Relaxed point defects in Si3As2Sb (C2/m)

Each is one defect in a periodic cell, named by the atoms that it adds and removes. Nearby atoms may have rearranged, and its site needn't be the most stable one. Unless it was free, the lattice is the bulk crystal's, which may come from another functional.

One interstitial Si atom (As16Sb8Si25, charge +1, atomic moments summing to 0.4 μB), loosely relaxed in r2SCAN+rVV10:
49
Lattice="-8.2868 5.6639 0.177 -2.88 3.7759 9.5254 8.2868 9.4398 -0.177" pbc="T T T"
Sb 2.515 9.337 0.264
Sb 2.502 13.242 0.3
Sb 2.385 5.565 0.35
Si 0.776 7.511 0.836
Si 0.901 11.28 0.792
Si -6.246 7.461 0.927
Si 0.646 3.667 0.968
Si -7.574 5.589 1.057
Si 3.184 9.359 2.778
Si 3.133 13.163 2.817
Si -5.2 7.483 3.036
As -0.264 7.53 3.014
Si -5.16 11.262 3.002
As -0.18 11.254 2.952
As -0.277 15.026 3.086
As -0.344 3.724 3.155
As 4.584 11.273 3.197
As -3.666 13.115 3.32
As -3.741 5.612 3.442
As -3.748 9.356 3.367
Si 0.969 5.624 3.753
Si 1.073 9.384 3.79
Si 1.023 13.149 3.836
Si -7.302 7.495 4.08
Si 4.367 11.264 5.559
Si -3.963 9.406 5.719
Si -3.781 13.168 5.685
Si -4.058 5.549 5.784
As 0.863 9.356 6.15
As 0.753 13.098 6.19
As -7.169 11.279 6.285
As -7.555 7.493 6.436
As -2.584 15.084 6.52
As -2.735 3.737 6.625
As -2.649 11.23 6.565
Si 2.257 11.258 6.58
As -2.902 7.452 6.654
Si -5.854 13.238 6.719
Si -6.158 5.569 6.82
Si -6.014 9.278 6.821
Sb -0.376 6.711 8.027
Si 4.483 13.17 8.61
Si -3.722 11.265 8.725
Si -3.619 15.083 8.704
Si -3.894 7.499 8.87
Sb 2.892 11.218 9.092
Sb -5.312 13.209 9.248
Sb -5.531 5.575 9.34
Sb -5.478 9.474 9.332

One interstitial Si atom (As16Sb8Si25, charge +3, atomic moments summing to 0.5 μB), loosely relaxed in r2SCAN+rVV10:
49
Lattice="-8.2868 5.6639 0.177 -2.88 3.7759 9.5254 8.2868 9.4398 -0.177" pbc="T T T"
Sb 2.533 5.742 0.276
Sb 2.442 9.389 0.305
Sb 2.371 13.167 0.254
Sb -5.692 7.541 0.412
Si 0.947 3.777 0.79
Si 0.66 7.419 0.873
Si 0.702 11.264 0.864
Si 4.249 11.322 0.867
Si -7.441 5.752 1.039
As -0.19 3.752 2.909
Si -5.096 7.532 2.95
Si 3.004 9.293 2.877
Si 3.019 13.244 2.853
As -0.321 7.487 3.049
Si -5.137 11.317 2.975
As -0.325 11.303 3.035
As -0.244 15.139 2.975
As -3.683 5.595 3.285
As -3.677 9.44 3.322
As 4.351 11.261 3.277
As -3.709 13.197 3.408
Si 1.029 5.642 3.809
Si 0.911 13.207 3.845
Si 0.901 9.418 3.875
Si -7.221 7.567 3.957
Si -3.866 5.664 5.648
Si -3.895 9.456 5.678
Si 4.408 11.319 5.709
Si -3.957 13.212 5.765
As 0.801 5.647 6.164
As 0.757 9.46 6.23
As 0.791 13.259 6.212
As -7.456 7.59 6.32
As -2.556 7.585 6.377
As -2.56 3.783 6.484
Si -6.017 5.699 6.586
Si 2.199 7.559 6.571
Si 2.213 11.349 6.568
As -2.679 11.351 6.579
As -2.661 15.073 6.622
Si -5.997 9.459 6.716
Si 4.735 13.09 8.485
Si -3.443 7.749 8.596
Si -3.773 11.403 8.721
Si -3.794 15.093 8.758
Sb -4.96 5.745 8.938
Sb 2.891 11.393 9.1
Sb -5.338 9.396 9.238
Sb -5.505 13.229 9.276

One interstitial Si atom (As16Sb8Si25, charge -1, atomic moments summing to 0.5 μB), loosely relaxed in r2SCAN+rVV10:
49
Lattice="-8.2868 5.6639 0.177 -2.88 3.7759 9.5254 8.2868 9.4398 -0.177" pbc="T T T"
Sb 2.632 13.095 0.22
Sb 2.502 5.735 0.252
Sb -5.622 7.675 0.286
Sb 2.495 9.399 0.265
Si -7.201 5.678 0.67
Si 0.868 3.804 0.756
Si 0.773 7.564 0.826
Si 0.859 11.307 0.803
Si -8.691 6.6 2.164
Si 3.159 5.714 2.771
Si 3.157 9.438 2.773
Si 3 13.291 2.778
As -0.189 3.995 2.908
Si -5.196 7.622 2.854
As -0.226 7.628 3.023
As -0.213 11.272 2.961
As 4.475 11.38 3.171
As -3.803 5.713 3.27
As -3.72 9.469 3.351
As -3.656 13.235 3.392
Si 1.065 5.796 3.792
Si -7.355 7.681 3.786
Si 1.069 9.465 3.816
Si 0.88 13.182 3.871
As -0.838 14.793 3.895
Si 4.369 11.31 5.514
Si -4.002 5.692 5.616
Si -3.955 9.458 5.71
Si -3.913 13.236 5.758
As 0.826 5.709 6.143
As -7.498 7.556 6.19
As 0.849 9.473 6.184
As 0.877 13.159 6.234
As -2.648 3.809 6.266
As -2.71 7.553 6.474
Si 2.259 7.579 6.587
As -2.703 11.333 6.588
Si 2.323 11.32 6.629
As -2.652 15.111 6.593
Si -6.062 5.693 6.701
Si -6.067 9.444 6.698
Si 4.793 13.235 8.308
Si -3.679 7.575 8.682
Si -3.776 11.346 8.757
Si -3.699 15.104 8.757
Sb 3.082 11.439 9.104
Sb -5.23 5.603 9.236
Sb -5.422 9.415 9.217
Sb -5.426 13.264 9.29

One interstitial Si atom (As16Sb8Si25, charge -3, atomic moments summing to 0.4 μB), loosely relaxed in r2SCAN+rVV10:
49
Lattice="-8.2868 5.6639 0.177 -2.88 3.7759 9.5254 8.2868 9.4398 -0.177" pbc="T T T"
Sb 2.499 5.618 0.295
Sb 2.555 9.403 0.316
Sb 2.532 13.169 0.315
Sb -5.738 7.517 0.499
Si 0.759 3.73 0.82
Si 0.856 11.276 0.848
Si 0.848 7.545 0.913
Si -7.415 5.633 1.113
Si -0.784 2.454 2.358
As -0.738 4.925 2.402
Si 3.208 9.433 2.844
Si 3.19 13.113 2.833
Si -5.195 7.597 3.047
Si -5.209 11.22 3.018
As -0.205 11.283 3.005
As -0.035 7.597 3.072
As -0.016 15.013 3.112
As 4.72 11.281 3.266
As -3.799 5.632 3.408
As -3.629 9.41 3.353
As -3.766 13.13 3.429
Si 1.084 9.486 3.809
Si 1.078 13.075 3.82
Si 1.095 4.928 3.925
Si -7.281 8.039 4.062
Si 4.376 11.297 5.622
Si -4.023 5.628 5.74
Si -4.027 9.418 5.683
Si -3.985 13.164 5.778
As 0.734 5.631 6.172
As 0.836 9.453 6.176
As 0.823 13.143 6.176
As -7.553 7.514 6.362
As -2.745 7.53 6.451
As -2.7 3.782 6.594
Si 2.182 7.508 6.579
As -2.751 11.273 6.581
Si 2.267 11.303 6.643
As -2.705 15.044 6.61
Si -6.12 5.649 6.755
Si -6.131 9.42 6.757
Si -3.664 7.532 8.645
Si 4.635 13.208 8.649
Si -3.696 11.308 8.809
Si -3.711 15.053 8.801
Sb 2.946 11.321 9.155
Sb -5.328 5.668 9.301
Sb -5.346 9.388 9.277
Sb -5.426 13.18 9.282

One interstitial Sb atom (As16Sb9Si24, charge +1), relaxed in r2SCAN+rVV10:
49
Lattice="-8.2868 5.6639 0.177 -2.88 3.7759 9.5254 8.2868 9.4398 -0.177" pbc="T T T"
Sb 2.593 5.67 0.24
Sb 2.63 13.205 0.166
Sb -5.597 7.546 0.364
Sb 2.388 9.455 0.381
Si 0.777 11.487 0.679
Si 0.977 3.725 0.761
Si -7.299 5.682 0.9
Si 0.835 7.472 0.875
As -0.623 12.452 2.408
Sb -1.01 9.89 2.49
Si 3.18 13.158 2.719
As -0.085 3.651 2.926
Si -4.899 7.474 2.88
Si 3.04 9.414 2.871
Si -5.028 11.299 2.924
As 0.019 15.268 2.92
As -0.073 7.159 3.094
As 4.548 11.246 3.161
As -3.569 5.533 3.349
As -3.728 13.234 3.372
As -3.602 9.434 3.49
Si 1.22 5.358 3.849
Si 1.092 13.334 3.772
Si -6.986 7.62 3.96
Si 0.976 9.12 3.979
Si 4.311 11.309 5.502
Si -3.862 5.605 5.706
Si -3.981 13.197 5.713
Si -3.81 9.414 5.854
As 0.797 13.234 6.125
As -7.364 7.533 6.29
As 0.72 9.423 6.283
As -7.432 11.213 6.343
As -2.709 15.09 6.442
As -2.64 3.703 6.5
As -2.572 7.486 6.544
Si 2.181 7.54 6.517
Si 2.207 11.339 6.53
As -2.644 11.373 6.61
Si -5.966 5.63 6.728
Si -5.955 9.388 6.797
Si 4.674 13.196 8.523
Si -3.729 15.121 8.588
Si -3.599 7.502 8.727
Si -3.7 11.321 8.791
Sb 2.924 11.363 9.031
Sb -5.296 5.631 9.245
Sb -5.389 13.235 9.215
Sb -5.294 9.375 9.292

One interstitial Sb atom (As16Sb9Si24, charge +3), relaxed in r2SCAN+rVV10:
49
Lattice="-8.2868 5.6639 0.177 -2.88 3.7759 9.5254 8.2868 9.4398 -0.177" pbc="T T T"
Sb 2.461 9.41 0.248
Sb 2.541 13.141 0.222
Sb 2.519 5.649 0.266
Sb -5.647 7.53 0.328
Si 0.911 3.7 0.705
Si 0.819 7.508 0.802
Si 0.818 11.317 0.816
Si -7.356 5.661 0.865
Si 3.134 13.282 2.741
Si -4.771 7.532 2.799
Si 3.039 9.319 2.768
Si -5.049 11.297 2.943
As 0.079 15.18 2.949
As 0.068 3.678 2.976
As -0.227 7.478 2.977
As -0.23 11.339 2.984
As -3.52 5.549 3.34
As -3.493 9.483 3.332
As 4.307 11.281 3.293
As -3.676 13.224 3.363
Si 1.135 5.684 3.821
Si 0.946 9.412 3.831
Si 1.057 13.177 3.845
Si -6.791 7.545 3.881
Sb -1.437 16.965 4.761
Si 3.917 11.319 5.639
Si -3.926 5.677 5.677
Si -3.827 9.448 5.692
Si -4.019 13.173 5.701
As 0.793 5.634 6.161
As -7.182 7.574 6.227
As 0.613 9.38 6.19
As 0.651 13.311 6.18
As -2.647 7.522 6.536
As -2.655 11.382 6.547
As -2.953 15.178 6.545
As -2.943 3.676 6.573
Si 2.165 7.563 6.58
Si 1.898 11.327 6.723
Si -6.002 5.578 6.78
Si -5.92 9.54 6.755
Si -3.695 7.544 8.705
Si -3.703 11.354 8.721
Si 4.486 13.199 8.653
Si -3.79 15.161 8.82
Sb 2.773 11.335 9.195
Sb -5.412 5.716 9.299
Sb -5.341 9.448 9.276
Sb -5.402 13.215 9.257

One interstitial Sb atom (As16Sb9Si24, charge -1), loosely relaxed in r2SCAN+rVV10:
49
Lattice="-8.2868 5.6639 0.177 -2.88 3.7759 9.5254 8.2868 9.4398 -0.177" pbc="T T T"
Sb 2.532 5.721 0.271
Sb -5.597 7.648 0.285
Sb 2.524 9.385 0.318
Sb 2.574 13.084 0.29
Si 0.886 3.798 0.728
Si -7.229 5.691 0.675
Si 0.803 7.545 0.854
Si 0.848 11.252 0.876
As -8.658 6.646 2.241
Si -5.059 7.608 2.836
Si 3.19 9.377 2.824
Si 3.067 13.227 2.839
As -0.162 3.989 2.897
As -0.199 7.595 3.048
As -0.176 11.219 3.036
Si -5.124 11.323 2.971
As 4.544 11.287 3.24
As -3.725 5.658 3.272
As -3.639 9.47 3.368
As -3.644 13.169 3.435
Si -7.202 7.755 3.74
Si 1.079 5.758 3.813
Si 1.102 9.41 3.865
Si 0.966 13.092 3.949
Sb -0.928 14.784 4.214
Si -3.967 5.652 5.615
Si 4.368 11.26 5.581
Si -3.939 9.441 5.73
Si -3.927 13.165 5.806
As -7.572 7.407 6.066
As 0.821 5.635 6.157
As 0.856 9.4 6.232
As -2.647 3.76 6.324
As 0.907 13.063 6.297
As -2.689 7.523 6.47
Si -6.071 5.621 6.63
As -2.659 11.303 6.628
Si -6.067 9.364 6.688
Si 2.333 11.23 6.715
As -2.722 15.045 6.716
Si -6.042 13.16 6.799
Si 4.735 13.22 8.339
Si -3.671 7.549 8.664
Si -3.744 11.311 8.785
Si -3.746 15.045 8.873
Sb -5.299 5.624 9.134
Sb -5.406 9.388 9.203
Sb 3.066 11.41 9.194
Sb -5.453 13.182 9.331

One interstitial Sb atom (As16Sb9Si24, charge -3), loosely relaxed in r2SCAN+rVV10:
49
Lattice="-8.2868 5.6639 0.177 -2.88 3.7759 9.5254 8.2868 9.4398 -0.177" pbc="T T T"
Sb 2.601 13.07 0.225
Sb 2.475 5.602 0.254
Sb 2.507 9.395 0.294
Sb -5.604 7.551 0.429
Si 0.832 3.654 0.686
Si 0.808 11.284 0.793
Si -7.263 5.637 0.948
Si 0.83 7.513 0.861
Sb 6.636 10.328 1.788
As -0.446 3.769 2.701
Si 3.115 13.194 2.74
Si 3.136 9.428 2.82
As -0.256 11.211 2.935
As -0.101 7.447 3.038
Si -5.043 7.677 2.966
Si -5.071 11.268 2.954
As 0.561 15.265 3.157
As -3.721 5.637 3.284
As -3.481 9.485 3.316
As 4.477 11.325 3.369
As -3.695 13.227 3.382
Si 1.004 13.035 3.73
Si 1.116 5.381 3.779
Si 1.01 9.38 3.783
Si -6.92 8.52 4.138
Si -3.98 5.638 5.617
Si -3.896 9.456 5.649
Si 4.26 11.335 5.719
Si -3.952 13.218 5.741
As 0.838 5.661 6.133
As 0.776 9.411 6.139
As 0.748 13.143 6.069
As -7.548 7.634 6.242
Si -6.196 5.678 6.364
As -2.683 7.518 6.387
As -2.67 11.34 6.541
As -2.811 3.798 6.648
Si 2.217 7.536 6.57
Si 2.15 11.296 6.639
As -2.729 15.129 6.591
Si -6.026 9.442 6.664
Si -3.672 7.473 8.572
Si -3.677 11.311 8.744
Si 4.492 13.277 8.759
Si -3.768 15.117 8.759
Sb -5.608 5.782 8.904
Sb -5.28 9.367 9.213
Sb 2.824 11.335 9.153
Sb -5.396 13.191 9.264

One interstitial Sb atom (As16Sb9Si24, charge +2, atomic moments summing to 0.5 μB), relaxed in r2SCAN+rVV10:
49
Lattice="-8.2868 5.6639 0.177 -2.88 3.7759 9.5254 8.2868 9.4398 -0.177" pbc="T T T"
Sb 2.619 5.715 0.224
Sb 2.471 13.116 0.227
Sb -5.603 7.492 0.292
Sb 2.416 9.464 0.278
Si 1.036 3.741 0.636
Si 0.833 7.511 0.793
Si -7.364 5.679 0.868
Si 0.718 11.327 0.862
Si 3.108 13.255 2.741
Si -4.796 7.522 2.783
Si 3.03 9.339 2.789
As 0.059 3.693 2.853
Si -5.032 11.32 2.924
As 0.03 15.184 2.932
As -0.217 7.472 2.971
As -0.255 11.345 3.06
As -3.55 5.534 3.32
As -3.508 9.479 3.314
As 4.309 11.279 3.328
As -3.681 13.25 3.406
Si 1.139 5.656 3.77
Si -6.84 7.556 3.832
Si 0.943 9.408 3.849
Si 1.042 13.206 3.862
Sb -1.438 16.97 4.76
Si -3.916 5.652 5.661
Si -3.821 9.448 5.673
Si 3.963 11.304 5.689
Si -4.017 13.203 5.752
As 0.804 5.611 6.117
As -7.185 7.579 6.193
As 0.629 9.38 6.208
As 0.676 13.325 6.202
As -2.622 7.513 6.463
As -2.902 3.673 6.588
Si 2.155 7.541 6.599
As -2.662 11.385 6.552
Si -5.909 9.521 6.732
Si 1.919 11.336 6.738
As -2.939 15.166 6.671
Si -5.982 5.605 6.781
Si 4.49 13.182 8.65
Si -3.596 7.535 8.661
Si -3.711 11.348 8.73
Si -3.916 15.119 8.888
Sb -5.298 9.396 9.243
Sb 2.728 11.37 9.228
Sb -5.346 5.744 9.296
Sb -5.497 13.143 9.298

One interstitial Sb atom (As16Sb9Si24, charge -2, atomic moments summing to 0.4 μB), loosely relaxed in r2SCAN+rVV10:
49
Lattice="-8.2868 5.6639 0.177 -2.88 3.7759 9.5254 8.2868 9.4398 -0.177" pbc="T T T"
Sb 2.513 13.144 0.232
Sb 2.452 5.612 0.272
Sb 2.524 9.377 0.276
Sb -5.723 7.565 0.442
Si 0.78 3.698 0.715
Si 0.839 11.258 0.776
Si 0.821 7.527 0.854
Si -7.382 5.682 1.015
Sb 6.64 10.256 1.929
As -0.448 3.762 2.757
Si 3.122 9.38 2.804
Si 3.102 13.223 2.753
As -0.246 11.209 2.918
As -0.125 7.465 3.032
Si -5.067 7.683 2.972
Si -5.084 11.262 2.967
As 0.582 15.23 3.248
As -3.726 5.663 3.26
As -3.492 9.482 3.3
As 4.42 11.307 3.307
As -3.684 13.204 3.367
Si 1.098 5.416 3.791
Si 1.015 9.38 3.785
Si 1.017 13.004 3.78
Si -6.905 8.54 4.184
Si -3.987 5.651 5.599
Si -3.9 9.458 5.647
Si 4.287 11.333 5.646
Si -3.954 13.197 5.726
As 0.821 5.697 6.141
As 0.763 13.136 6.119
As 0.789 9.435 6.152
As -7.539 7.623 6.279
Si -6.174 5.672 6.409
As -2.698 7.528 6.411
As -2.741 3.793 6.498
As -2.664 11.336 6.548
As -2.71 15.108 6.531
Si 2.221 7.553 6.555
Si -6.043 9.467 6.635
Si 2.199 11.303 6.622
Si -3.705 7.523 8.589
Si 4.575 13.255 8.604
Si -3.686 11.3 8.74
Si -3.716 15.079 8.722
Sb -5.492 5.69 8.953
Sb 2.944 11.326 9.139
Sb -5.331 9.393 9.202
Sb -5.379 13.184 9.245

One interstitial Sb atom (As16Sb9Si24, charge -4, atomic moments summing to 0.4 μB), loosely relaxed in r2SCAN+rVV10:
49
Lattice="-8.2868 5.6639 0.177 -2.88 3.7759 9.5254 8.2868 9.4398 -0.177" pbc="T T T"
Sb 2.633 13.081 0.237
Sb 2.481 5.609 0.261
Sb 2.513 9.393 0.29
Sb -5.592 7.553 0.462
Si 0.836 3.658 0.679
Si 0.823 11.298 0.785
Si -7.263 5.637 0.945
Si 0.823 7.518 0.855
Sb 6.636 10.291 1.811
As -0.463 3.781 2.688
Si 3.132 9.425 2.822
Si 3.129 13.202 2.759
As -0.255 11.219 2.925
As -0.113 7.456 3.035
Si -5.042 7.685 3.011
Si -5.085 11.272 2.961
As 0.586 15.263 3.157
As -3.721 5.63 3.303
As -3.497 9.51 3.306
As 4.474 11.321 3.364
As -3.711 13.229 3.408
Si 1.012 13.031 3.738
Si 1.095 5.391 3.778
Si 1.003 9.385 3.776
Si -6.933 8.544 4.143
Si -3.993 5.631 5.629
Si -3.889 9.445 5.635
Si 4.267 11.349 5.711
Si -3.954 13.216 5.764
As 0.84 5.66 6.136
As 0.775 9.419 6.133
As 0.744 13.135 6.076
As -7.575 7.646 6.241
Si -6.212 5.687 6.366
As -2.693 7.514 6.358
As -2.68 11.339 6.531
As -2.798 3.795 6.608
Si 2.213 7.542 6.578
Si -6.025 9.434 6.65
Si 2.163 11.296 6.641
As -2.738 15.127 6.573
Si -3.659 7.452 8.554
Si -3.679 11.3 8.731
Si 4.497 13.267 8.742
Si -3.756 15.109 8.751
Sb -5.595 5.767 8.91
Sb -5.277 9.342 9.205
Sb 2.83 11.325 9.163
Sb -5.384 13.185 9.265

One interstitial As atom (As17Sb8Si24, charge +1), loosely relaxed in r2SCAN+rVV10:
49
Lattice="-8.2868 5.6639 0.177 -2.88 3.7759 9.5254 8.2868 9.4398 -0.177" pbc="T T T"
Sb 2.474 5.863 0.331
Sb 2.532 13.015 0.315
Sb -5.734 7.506 0.407
Sb 3.61 9.667 0.352
Si 0.935 3.827 0.753
Si 0.468 7.423 0.914
Si -7.384 5.564 0.957
Si 0.642 11.334 0.968
Si 3.191 13.152 2.839
As -0.171 3.768 2.905
Si -5.124 7.526 2.936
Si 3.307 9.386 2.911
As -0.173 15.046 2.929
Si -5.147 11.378 3.02
As -0.303 7.568 3.148
As -0.234 11.291 3.161
As 4.677 11.322 3.333
As -3.689 5.631 3.353
As -3.743 9.461 3.364
As -3.607 13.152 3.559
Si 1.017 5.666 3.83
Si 1.106 9.407 3.796
Si 1.071 13.217 3.846
Si -7.244 7.522 3.926
Si 4.335 11.382 5.647
Si -3.913 5.683 5.718
Si -4.003 9.431 5.719
Si -3.949 13.198 5.904
As 0.808 9.463 6.143
As 0.756 5.649 6.18
As 0.806 13.299 6.202
As -7.548 7.515 6.276
As -2.627 7.601 6.422
As -2.654 3.804 6.552
Si 2.177 7.547 6.623
Si 2.19 11.384 6.564
Si -6.131 9.382 6.696
As -2.773 15.153 6.729
Si -6.004 5.725 6.778
As -2.819 11.259 6.758
Si 4.634 13.24 8.548
Si -3.546 7.704 8.627
Si -4.048 11.198 8.831
Si -3.863 15.053 8.866
Sb 2.797 11.458 9.078
Sb -5.591 9.243 9.214
Sb -5.133 5.822 9.27
As -1.753 13.112 9.261
Sb -5.613 13.216 9.35

One interstitial As atom (As17Sb8Si24, charge +3), loosely relaxed in r2SCAN+rVV10:
49
Lattice="-8.2868 5.6639 0.177 -2.88 3.7759 9.5254 8.2868 9.4398 -0.177" pbc="T T T"
Sb 2.47 5.707 0.239
Sb 2.585 13.148 0.203
Sb 2.447 9.393 0.31
Sb -5.706 7.634 0.386
Si 0.829 3.787 0.782
Si -7.296 5.675 0.795
Si 0.736 7.536 0.833
Si 0.85 11.343 0.831
As 5.782 9.217 1.733
Si 3.091 5.612 2.739
Si 3.122 13.277 2.733
As -0.051 15.11 2.799
As -0.245 3.835 2.945
Si -5.144 7.554 2.915
Si 2.898 9.476 2.856
As -0.311 11.357 2.942
As -0.343 7.541 2.994
As 4.398 11.305 3.246
As -3.705 5.681 3.336
As 4.347 7.612 3.283
As -3.72 9.439 3.357
Si 0.989 5.723 3.817
Si 1 13.164 3.788
Si 0.817 9.452 3.871
Si -7.263 7.68 3.97
Si 4.32 11.36 5.6
Si -3.951 5.699 5.692
Si -3.963 9.463 5.72
Si -3.927 13.248 5.836
As 0.774 5.711 6.167
As 0.715 9.49 6.246
As 0.729 13.278 6.156
As -7.524 7.59 6.321
As -2.633 3.816 6.401
As -2.694 7.584 6.523
Si 2.158 11.385 6.534
As -2.653 15.156 6.54
Si 2.19 7.603 6.578
As -2.68 11.337 6.562
Si -6.076 5.69 6.689
Si -6.074 9.481 6.726
Si 4.715 13.258 8.405
Si -3.703 7.622 8.712
Si -3.761 11.332 8.72
Si -3.64 15.028 8.731
Sb 3.067 11.338 9.015
Sb -5.312 5.653 9.21
Sb -5.445 9.448 9.252
Sb -5.411 13.243 9.27

One interstitial As atom (As17Sb8Si24, charge -1), relaxed in r2SCAN+rVV10:
49
Lattice="-8.2868 5.6639 0.177 -2.88 3.7759 9.5254 8.2868 9.4398 -0.177" pbc="T T T"
Sb 2.565 5.663 0.284
Sb 2.569 9.392 0.271
Sb 2.578 13.206 0.256
Sb -5.732 7.562 0.428
Si 0.868 3.795 0.83
Si 0.87 7.53 0.821
Si 0.921 11.301 0.83
Si -7.479 5.66 1.006
As -0.633 1.205 2.465
As -0.659 13.861 2.451
Si 3.232 9.364 2.788
Si 3.132 13.192 2.78
As -0.147 3.997 3.01
As -0.167 7.537 3.008
Si -5.146 7.565 2.952
As -0.099 11.071 3.009
Si -5.074 11.315 2.988
As 4.569 11.301 3.204
As -3.739 5.657 3.372
As -3.669 9.407 3.422
As -3.622 13.151 3.443
Si 1.137 5.77 3.849
Si 1.164 9.284 3.844
Si 1.022 13.021 3.806
Si -7.254 7.735 3.968
Si 4.324 11.329 5.545
Si -3.971 5.671 5.718
Si -3.947 9.434 5.777
Si -3.922 13.21 5.793
As 0.835 5.709 6.199
As 0.84 9.425 6.182
As 0.77 13.22 6.151
As -7.511 7.574 6.329
As -2.682 3.787 6.458
As -2.711 7.543 6.588
As -2.692 11.319 6.62
Si 2.23 11.359 6.583
As -2.678 15.125 6.56
Si -6.08 5.684 6.724
Si -6.057 9.452 6.788
Si -6.01 13.234 6.84
Si 4.66 13.254 8.473
Si -3.715 7.572 8.782
Si -3.719 11.335 8.802
Si -3.647 15.127 8.776
Sb 2.983 11.384 9.097
Sb -5.374 5.651 9.235
Sb -5.418 9.456 9.307
Sb -5.349 13.268 9.351

One interstitial As atom (As17Sb8Si24, charge -3), loosely relaxed in r2SCAN+rVV10:
49
Lattice="-8.2868 5.6639 0.177 -2.88 3.7759 9.5254 8.2868 9.4398 -0.177" pbc="T T T"
Sb 3.362 9.615 0.154
Sb 2.534 5.871 0.274
Sb -5.826 7.442 0.408
Sb 2.583 12.818 0.353
As 0.823 9.546 0.575
Si 1.003 3.855 0.733
Si 0.464 7.287 0.893
Si -7.436 5.363 1.024
Si 0.132 12.379 1.155
Si 3.334 9.433 2.707
As -0.109 3.793 2.877
Si -5.119 7.527 2.907
Si 3.148 13.117 2.864
Si -5.1 11.396 2.978
As -0.181 15.14 2.973
As -0.305 7.467 3.131
Si 1.053 9.476 3.346
As -0.299 11.455 3.296
As -3.728 5.611 3.369
As -3.712 9.448 3.366
As 4.67 11.319 3.354
As -3.609 13.191 3.528
Si 1.064 5.667 3.791
Si -7.219 7.553 3.9
Si 1.038 13.283 3.916
Si -3.903 5.653 5.738
Si -3.95 9.415 5.73
Si 4.358 11.308 5.675
As 0.885 9.462 5.846
Si -3.916 13.197 5.874
As 0.841 5.654 6.143
As -7.475 7.518 6.269
As 0.837 13.328 6.255
As -2.612 7.565 6.449
As -2.639 3.767 6.547
Si 2.184 11.351 6.517
Si 2.208 7.602 6.564
Si -6.081 9.383 6.704
As -2.781 11.269 6.747
As -2.693 15.073 6.731
Si -5.962 5.71 6.85
Si 4.652 13.09 8.542
Si -3.552 7.625 8.667
Si -4.034 11.169 8.81
Si -3.67 14.914 8.93
Sb 2.892 11.276 8.982
Sb -5.581 9.204 9.206
Sb -5.079 5.67 9.338
Sb -5.597 13.19 9.301

One interstitial As atom (As17Sb8Si24, charge +2, atomic moments summing to 0.5 μB), relaxed in r2SCAN+rVV10:
49
Lattice="-8.2868 5.6639 0.177 -2.88 3.7759 9.5254 8.2868 9.4398 -0.177" pbc="T T T"
Sb 2.474 5.693 0.209
Sb 2.536 13.19 0.227
Sb 2.452 9.449 0.26
Sb -5.764 7.6 0.4
Si 0.812 3.793 0.767
Si -7.389 5.673 0.844
Si 0.786 7.561 0.79
Si 0.811 11.364 0.805
As 6.002 8.853 1.888
Si 2.975 9.546 2.793
Si 3.151 13.269 2.753
Si -5.127 7.566 2.921
As -0.285 7.565 2.947
Si -5.184 11.259 2.889
As -0.288 11.387 2.95
As 0.025 15.127 2.92
As -0.228 3.836 2.952
As 4.511 11.344 3.205
As 4.301 7.614 3.298
As -3.69 9.447 3.347
As -3.697 5.688 3.351
Si 1.006 5.727 3.794
Si 0.883 9.474 3.813
Si 1.058 13.173 3.81
Si -7.214 7.704 4.004
Si 4.286 11.367 5.554
Si -3.97 5.704 5.706
Si -3.963 9.469 5.71
Si -3.937 13.254 5.844
As 0.775 5.708 6.147
As 0.706 9.471 6.174
As 0.73 13.278 6.151
As -7.518 7.608 6.341
As -2.708 3.812 6.487
As -2.707 7.587 6.524
As -2.676 11.346 6.54
Si 2.135 11.362 6.474
As -2.687 15.17 6.537
Si 2.179 7.598 6.567
Si -6.08 5.703 6.723
Si -6.068 9.487 6.735
Si 4.577 13.242 8.483
Si -3.736 7.586 8.704
Si -3.74 11.337 8.708
Si -3.703 15.076 8.72
Sb 2.917 11.304 8.96
Sb -5.392 5.677 9.249
Sb -5.417 9.462 9.254
Sb -5.408 13.227 9.255

One interstitial As atom (As17Sb8Si24, charge -2, atomic moments summing to 0.4 μB), loosely relaxed in r2SCAN+rVV10:
49
Lattice="-8.2868 5.6639 0.177 -2.88 3.7759 9.5254 8.2868 9.4398 -0.177" pbc="T T T"
Sb 3.367 9.633 0.156
Sb 2.516 5.845 0.261
Sb -5.794 7.384 0.403
Sb 2.619 12.818 0.36
As 0.828 9.554 0.587
Si 1.015 3.799 0.73
Si 0.453 7.296 0.865
Si -7.494 5.313 1.033
Si 0.156 12.371 1.137
Si 3.331 9.446 2.73
As -0.107 3.789 2.877
Si -5.105 7.518 2.906
Si 3.161 13.129 2.875
Si -5.105 11.394 2.967
As -0.18 15.147 2.996
As -0.298 7.487 3.114
As -0.3 11.468 3.287
As -3.704 5.613 3.372
As -3.709 9.453 3.352
Si 1.066 9.484 3.427
As 4.681 11.328 3.354
As -3.608 13.197 3.508
Si 1.064 5.671 3.791
Si -7.203 7.56 3.918
Si 1.049 13.297 3.924
Si -3.899 5.652 5.737
Si -3.952 9.424 5.717
Si 4.361 11.313 5.671
As 0.863 9.46 5.88
Si -3.92 13.21 5.855
As 0.831 5.654 6.143
As -7.482 7.526 6.277
As 0.845 13.318 6.261
As -2.617 7.568 6.451
Si 2.189 11.34 6.53
As -2.644 3.769 6.566
Si 2.206 7.596 6.554
Si -6.077 9.388 6.704
As -2.788 11.281 6.731
As -2.679 15.086 6.713
Si -5.967 5.717 6.83
Si 4.606 13.102 8.544
Si -3.546 7.62 8.67
Si -4.048 11.18 8.786
Si -3.637 14.878 8.916
Sb 2.842 11.268 9.008
Sb -5.575 9.21 9.21
Sb -5.111 5.697 9.313
Sb -5.607 13.193 9.29
